Relaxed point defects in MnFe7 (I4/mmm)

Each is one defect in a periodic cell, named by the atoms that it adds and removes. Nearby atoms may have rearranged, and its site needn't be the most stable one. Unless it was free, the lattice is the bulk crystal's, which may come from another functional.

One interstitial H atom (Fe35HMn5, net moment 111.1 μB), relaxed in r2SCAN with the lattice free:
41
Lattice="-4.0884 -12.2457 0 12.2735 16.3248 0 6.1326 18.3686 5.8444" pbc="T T T"
Fe -0.005 -2.059 1.489
Fe 2.044 -0.015 1.497
Fe 4.084 2.015 1.488
Fe 2.04 4.048 1.499
Fe 6.133 4.064 1.465
Fe 4.083 6.107 1.484
Fe 6.129 8.147 1.491
Fe 10.225 12.229 1.489
Fe 12.269 18.353 1.488
Fe 8.15 10.2 1.577
Fe -0.003 -0.016 2.872
Fe 2.039 2.021 2.925
Fe 4.075 4.064 2.863
Fe 2.041 6.107 2.927
Fe 4.083 8.144 2.875
Fe 6.119 10.187 2.936
Fe 8.177 12.226 2.894
Fe 10.219 14.27 2.909
Fe 10.221 18.349 2.906
Fe 12.263 20.393 2.891
Fe 10.194 16.323 4.222
Fe 2.039 4.064 4.31
Fe 4.084 10.171 4.3
Fe 6.127 12.23 4.315
Fe 8.173 14.27 4.308
Fe 8.176 18.354 4.302
Fe 12.269 18.352 4.31
Fe 10.217 20.384 4.311
Fe 12.265 22.433 4.334
Fe 14.314 24.476 4.311
Mn 2.056 6.105 5.822
Fe 4.128 12.232 5.822
Mn 6.131 14.271 5.822
Fe 8.154 16.315 5.822
Mn 10.216 18.345 5.822
Fe 8.174 20.389 5.822
Fe 12.265 20.385 5.822
Mn 10.204 22.431 5.822
Fe 12.27 24.483 5.822
Mn 14.305 26.501 5.822
H 14.704 28.271 5.822

One interstitial O atom (Fe63Mn9O, net moment 201.5 μB), relaxed in r2SCAN with the lattice free:
73
Lattice="-6.1344 -6.143 5.873 -6.1344 6.1429 5.8731 -6.1344 6.143 -5.873" pbc="T T T"
Fe -8.224 4.1 -2.863
Fe -10.215 8.176 -1.561
Fe -8.192 2.039 -1.5
Fe -4.074 2.039 -1.5
Fe -10.25 4.1 -1.521
Fe -6.133 4.1 -1.474
Fe -8.192 6.162 -1.5
Fe -6.133 2.024 -0.004
Fe -10.229 2.051 -0.004
Mn -8.219 4.1 -0.004
Fe -10.229 6.15 -0.004
Fe -6.133 -0.022 1.502
Fe -12.267 2.046 1.496
Fe -8.192 2.039 1.493
Fe -4.074 2.039 1.493
Fe -10.25 4.1 1.514
Fe -6.133 4.1 1.467
Fe -12.267 6.154 1.496
Fe -8.192 6.162 1.493
Fe -10.215 0.025 1.554
Fe -2.051 0.025 1.554
Fe -10.215 8.176 1.554
Fe -12.267 10.243 1.851
Fe -8.172 -0.002 2.912
Fe -4.093 -0.002 2.912
Fe -6.133 2.008 2.892
Fe -12.267 4.1 2.907
Fe -8.224 4.1 2.855
Fe -10.176 -2.042 3.01
Fe -6.133 -2.042 2.959
Fe -12.267 0.05 2.973
Fe -14.307 2.06 2.954
Fe -10.228 2.06 2.954
Fe -14.307 6.141 2.954
Fe -10.228 6.141 2.954
Fe -12.267 8.151 2.973
Fe -6.133 4.1 4.015
Fe -8.185 2.033 4.312
Fe -14.307 4.1 4.347
Fe -10.227 4.1 4.347
Fe -16.349 6.167 4.312
Fe -8.185 6.167 4.312
Fe -6.133 -4.096 4.37
Fe -8.15 -2.042 4.352
Fe -10.208 0.019 4.373
Fe -6.133 0.012 4.37
Fe -12.267 2.08 4.364
Fe -12.267 6.121 4.364
Fe -8.171 -4.092 5.869
Mn -10.181 -2.042 5.869
Mn -6.133 -2.042 5.869
Fe -12.267 0.034 5.869
Fe -8.171 0.007 5.869
Mn -14.331 2.07 5.869
Mn -10.203 2.07 5.869
Mn -6.133 2.089 5.869
Fe -16.32 4.1 5.869
Fe -12.267 4.1 5.869
Fe -8.214 4.1 5.869
O -6.133 4.1 5.869
Mn -14.331 6.131 5.869
Mn -10.203 6.131 5.869
Mn -6.133 6.112 5.869
Fe -8.15 -2.042 7.387
Fe -10.208 0.019 7.366
Fe -8.185 2.033 7.427
Fe -12.267 2.08 7.375
Fe -14.307 4.1 7.392
Fe -10.227 4.1 7.392
Fe -10.176 -2.042 8.728
Fe -12.267 0.05 8.765
Fe -14.307 2.06 8.785
Fe -10.228 2.06 8.785

One interstitial He atom (Fe63HeMn9, net moment 201.1 μB), relaxed in r2SCAN with the lattice free:
73
Lattice="6.1497 -6.1443 -5.8473 -6.1438 -6.1438 -5.8416 -6.1443 6.1497 -5.8473" pbc="T T T"
Fe -4.104 -4.104 -14.606
Fe -2.067 -8.198 -13.188
Fe -4.103 -6.189 -13.241
Fe -6.189 -4.103 -13.241
Fe -2.043 -4.116 -13.25
Fe -8.198 -2.067 -13.188
Fe -4.116 -2.043 -13.25
Mn -4.216 -4.216 -11.787
Fe -1.919 -1.919 -11.805
Mn -0.018 -8.183 -11.677
Fe -2.053 -6.152 -11.694
Mn -0.012 -4.087 -11.698
Fe -6.152 -2.053 -11.694
Mn -8.183 -0.018 -11.677
Mn -4.087 -0.012 -11.698
Mn -0.011 -0.011 -11.688
He -3.047 -3.047 -10.953
Fe -0.008 -10.248 -10.183
Fe -2.053 -8.202 -10.167
Fe -0.005 -6.139 -10.167
Fe -8.202 -2.053 -10.167
Fe -0.008 -2.055 -10.163
Fe -10.248 -0.008 -10.183
Fe -6.139 -0.005 -10.167
Fe -2.055 -0.008 -10.163
Fe -4.095 -6.132 -10.139
Fe -1.958 -4.246 -10.059
Fe -6.132 -4.095 -10.139
Fe -4.246 -1.958 -10.059
Fe -0.008 -8.198 -8.791
Fe 2.045 -2.058 -8.753
Fe -8.198 -0.008 -8.791
Fe -0.014 -0.014 -8.8
Fe -2.058 2.045 -8.753
Fe -2.043 -6.19 -8.695
Fe -6.141 -6.141 -8.742
Fe 2.05 -6.144 -8.746
Fe -4.112 -4.112 -8.7
Fe 0.022 -4.106 -8.748
Fe -6.19 -2.043 -8.695
Fe -2.044 -2.044 -8.691
Fe -4.106 0.022 -8.748
Fe -6.144 2.05 -8.746
Fe 4.102 -6.116 -7.38
Fe -6.116 4.102 -7.38
Fe -4.099 -6.158 -7.327
Fe 0.011 -6.163 -7.341
Fe -6.158 -4.099 -7.327
Fe -2.045 -4.107 -7.325
Fe 2.056 -4.094 -7.34
Fe 0.001 -2.051 -7.343
Fe -4.107 -2.045 -7.325
Fe -6.163 0.011 -7.341
Fe -2.051 0.001 -7.343
Fe -4.094 2.056 -7.34
Fe -4.103 -4.103 -5.827
Fe 0.005 -4.105 -5.833
Fe 4.092 -4.094 -5.835
Mn -2.045 -2.045 -5.829
Mn 2.043 -2.038 -5.825
Fe -4.105 0.005 -5.833
Fe 0 0 -5.841
Mn -2.038 2.043 -5.825
Fe -4.094 4.092 -5.835
Fe -2.048 -4.108 -4.333
Fe 2.041 -4.102 -4.331
Fe 0.001 -2.05 -4.323
Fe -4.108 -2.048 -4.333
Fe -2.05 0.001 -4.323
Fe -4.102 2.041 -4.331
Fe 2.054 -2.055 -2.94
Fe -2.049 -2.049 -2.949
Fe -2.055 2.054 -2.94

One interstitial N atom (Fe63Mn9N, net moment 198.4 μB), relaxed in r2SCAN with the lattice free:
73
Lattice="-6.1204 -6.1204 5.8657 -6.1204 6.1203 5.8658 -6.1204 6.1204 -5.8657" pbc="T T T"
Fe -8.187 4.085 -2.868
Fe -8.17 2.035 -1.503
Fe -4.068 2.035 -1.503
Fe -10.221 4.085 -1.522
Fe -6.119 4.085 -1.46
Fe -8.17 6.136 -1.503
Fe -10.197 8.155 -1.542
Fe -10.2 2.043 -0.004
Fe -6.119 2.023 -0.004
Mn -8.202 4.085 -0.004
Fe -10.2 6.128 -0.004
Fe -10.219 10.206 -0.004
Fe -10.197 0.016 1.535
Fe -6.119 -0.016 1.508
Fe -2.041 0.016 1.535
Fe -12.239 2.013 1.483
Fe -8.17 2.035 1.496
Fe -4.068 2.035 1.496
Fe -10.221 4.085 1.515
Fe -6.119 4.085 1.452
Fe -8.17 6.136 1.496
Fe -12.239 6.157 1.483
Fe -10.197 8.155 1.535
Fe -12.239 10.206 1.788
Fe -8.157 0 2.908
Fe -4.081 0 2.908
Fe -6.119 2.024 2.888
Fe -12.239 4.085 2.896
Fe -8.187 4.085 2.861
Fe -10.171 -2.035 2.998
Fe -6.119 -2.035 2.963
Fe -12.239 0.026 2.97
Fe -14.277 2.05 2.95
Fe -10.201 2.05 2.95
Fe -14.277 6.12 2.95
Fe -10.201 6.12 2.95
Fe -12.239 8.144 2.97
Fe -6.119 4.085 4.07
Fe -8.137 -2.035 4.344
Fe -8.161 2.034 4.324
Fe -14.293 4.085 4.346
Fe -10.186 4.085 4.346
Fe -16.317 6.136 4.324
Fe -8.161 6.136 4.324
Fe -6.119 -4.107 4.375
Fe -10.188 0.016 4.363
Fe -6.119 0.037 4.375
Fe -12.239 2.067 4.35
Fe -12.239 6.104 4.35
Fe -8.158 -4.078 5.862
Mn -10.156 -2.035 5.862
Mn -6.119 -2.035 5.862
Fe -12.239 0.027 5.862
Fe -8.158 0.008 5.862
Mn -14.29 2.059 5.862
Mn -10.188 2.059 5.862
Mn -6.119 2.142 5.862
Fe -12.239 4.085 5.862
Fe -8.139 4.085 5.862
N -6.119 4.085 5.862
Mn -6.119 6.029 5.862
Mn -14.29 6.112 5.862
Mn -10.188 6.112 5.862
Fe -8.137 -2.035 7.381
Fe -10.188 0.016 7.362
Fe -8.161 2.034 7.4
Fe -12.239 2.067 7.374
Fe -14.293 4.085 7.378
Fe -10.186 4.085 7.378
Fe -10.171 -2.035 8.727
Fe -12.239 0.026 8.754
Fe -14.277 2.05 8.774
Fe -10.201 2.05 8.774

One interstitial C atom (CFe63Mn9, net moment 198.1 μB), relaxed in r2SCAN with the lattice free:
73
Lattice="-6.115 -6.1143 5.8771 -6.115 6.1143 5.8771 -6.115 6.1144 -5.8771" pbc="T T T"
Fe -8.18 4.081 -2.869
Fe -8.164 2.032 -1.504
Fe -4.063 2.032 -1.504
Fe -10.214 4.081 -1.526
Fe -6.113 4.081 -1.456
Fe -8.164 6.131 -1.504
Fe -10.193 8.153 -1.549
Fe -10.197 2.036 -0.004
Fe -6.113 2.021 -0.004
Mn -8.199 4.081 -0.004
Fe -10.197 6.127 -0.004
Fe -10.215 10.196 -0.004
Fe -6.113 4.081 1.449
Fe -10.193 0.01 1.542
Fe -6.113 -0.017 1.505
Fe -2.034 0.01 1.542
Fe -12.228 2.017 1.496
Fe -8.164 2.032 1.496
Fe -4.063 2.032 1.496
Fe -10.214 4.081 1.519
Fe -12.228 6.146 1.496
Fe -8.164 6.131 1.496
Fe -10.193 8.153 1.542
Fe -12.228 10.196 1.795
Fe -8.151 0.002 2.913
Fe -4.076 0.002 2.913
Fe -6.113 2.019 2.889
Fe -12.228 4.081 2.906
Fe -8.18 4.081 2.862
Fe -10.161 -2.033 3.008
Fe -6.113 -2.033 2.964
Fe -12.228 0.03 2.981
Fe -14.266 2.046 2.957
Fe -10.191 2.046 2.957
Fe -14.266 6.117 2.957
Fe -10.191 6.117 2.957
Fe -12.228 8.133 2.981
Fe -6.113 4.081 4.075
Fe -8.149 2.038 4.328
Fe -16.308 6.124 4.328
Fe -8.149 6.124 4.328
Fe -6.113 -4.098 4.374
Fe -8.127 -2.033 4.351
Fe -10.178 0.017 4.373
Fe -6.113 0.032 4.374
Fe -12.228 2.066 4.365
Fe -14.281 4.081 4.35
Fe -10.176 4.081 4.35
Fe -12.228 6.097 4.365
Fe -8.145 -4.079 5.873
Mn -10.143 -2.033 5.873
Mn -6.113 -2.033 5.873
Fe -12.228 0.028 5.873
Fe -8.145 0.013 5.873
Mn -14.285 2.06 5.873
Mn -10.171 2.06 5.873
Mn -6.113 2.11 5.873
Fe -12.228 4.081 5.873
Fe -8.127 4.081 5.873
C -6.113 4.081 5.873
Mn -14.285 6.103 5.873
Mn -10.171 6.103 5.873
Mn -6.113 6.052 5.873
Fe -8.127 -2.033 7.396
Fe -10.178 0.017 7.373
Fe -8.149 2.038 7.419
Fe -12.228 2.066 7.382
Fe -14.281 4.081 7.397
Fe -10.176 4.081 7.397
Fe -10.161 -2.033 8.739
Fe -12.228 0.03 8.766
Fe -14.266 2.046 8.79
Fe -10.191 2.046 8.79

One interstitial Li atom (Fe63LiMn9, net moment 201.7 μB), relaxed in r2SCAN with the lattice free:
73
Lattice="6.1791 6.147 -5.8615 -6.1859 -6.147 -5.8685 -6.1859 6.147 -5.8685" pbc="T T T"
Fe -6.007 6.153 -14.992
Fe -4.105 4.112 -14.694
Fe -4.105 8.193 -14.694
Fe -8.215 4.128 -14.628
Fe -8.227 2.086 -13.265
Fe -4.112 2.069 -13.251
Fe -6.091 3.989 -13.298
Fe -2.077 4.101 -13.258
Fe -4.173 6.153 -13.281
Fe -2.077 8.204 -13.258
Mn -8.19 4.148 -11.772
Mn -4.126 0.006 -11.733
Fe -6.168 2.056 -11.741
Fe -2.065 2.062 -11.733
Mn -4.119 4.135 -11.71
Mn -0.031 4.133 -11.728
Fe -2.082 6.153 -11.738
Mn -4.119 8.17 -11.71
Mn -0.031 8.172 -11.728
Fe -2.065 10.243 -11.733
Fe -5.957 6.153 -11.355
Fe -10.227 0.006 -10.334
Fe -6.255 0.006 -10.274
Fe -8.238 2.065 -10.253
Fe 0.01 2.088 -10.262
Fe 0.01 10.217 -10.262
Fe -2.062 0.006 -10.202
Fe -4.101 2.083 -10.221
Fe -6.171 4.054 -10.164
Fe -2.062 4.095 -10.194
Fe -0.048 6.153 -10.176
Fe -2.062 8.211 -10.194
Fe -4.008 6.153 -10.109
Fe -4.309 0.006 -8.975
Fe -6.209 -2.022 -8.794
Fe -8.268 0.006 -8.833
Fe -6.209 2.033 -8.794
Fe -2.029 2.031 -8.76
Fe -4.111 4.086 -8.781
Fe 0.021 4.124 -8.833
Fe 2.068 6.153 -8.787
Fe 0.021 8.181 -8.833
Fe -6.177 6.153 -8.737
Fe -2.033 6.153 -8.734
Fe -6.186 -4.067 -7.383
Fe -4.159 -2.036 -7.379
Fe -6.259 0.006 -7.397
Fe -2.7 0.006 -7.427
Fe -4.159 2.047 -7.379
Fe 0.094 2.169 -7.43
Fe -6.186 4.078 -7.383
Fe -2.041 4.072 -7.396
Fe 2.074 4.089 -7.383
Fe -4.113 6.153 -7.38
Fe 0.035 6.153 -7.392
Fe 4.111 6.153 -7.38
Li -0.738 0.006 -7.277
Fe -4.103 -4.072 -5.899
Mn -2.004 2.01 -5.903
Fe -4.103 4.083 -5.899
Fe 0.018 4.102 -5.873
Mn -2.042 6.153 -5.932
Fe -4.276 0.006 -5.754
Fe -4.105 -2.06 -4.368
Fe -4.105 2.071 -4.368
Fe -2.053 4.093 -4.385
Fe 2.085 4.076 -4.353
Fe -2.043 0.006 -4.329
Fe 0.015 2.104 -4.295
Fe -2.055 -2.041 -2.958
Fe -2.055 2.052 -2.958
Fe 2.075 2.072 -2.912
Mn -0.001 0.006 -0.036
